Relaxed crystal structures

PdTiF6 (R-3), relaxed in r2SCAN:
{"group": "R-3", "cell": {"a": 5.152, "c": 14.113}, "sites": [["Pd", "3a", 0, 0, 0], ["Ti", "3b", 0, 0, 0.5], ["F", "18f", 0.0276, 0.3801, 0.2435]]}

MnSnF6 (R-3), relaxed in r2SCAN:
{"group": "R-3", "cell": {"a": 5.297, "c": 14.283}, "sites": [["Mn", "3a", 0, 0, 0], ["Sn", "3b", 0, 0, 0.5], ["F", "18f", 0.0109, 0.3861, 0.247]]}

FeZrF6 (R-3), relaxed in r2SCAN:
{"group": "R-3", "cell": {"a": 5.493, "c": 14.215}, "sites": [["Fe", "3a", 0, 0, 0], ["Zr", "3b", 0, 0, 0.5], ["F", "18f", 0.0024, 0.4142, 0.2487]]}

KRuF6 (R-3m), relaxed in r2SCAN:
{"group": "R-3m", "cell": {"a": 7.52, "c": 7.303}, "sites": [["K", "3a", 0, 0, 0], ["Ru", "3b", 0, 0, 0.5], ["F", "18h", 0.1155, 0.8845, 0.6515]]}
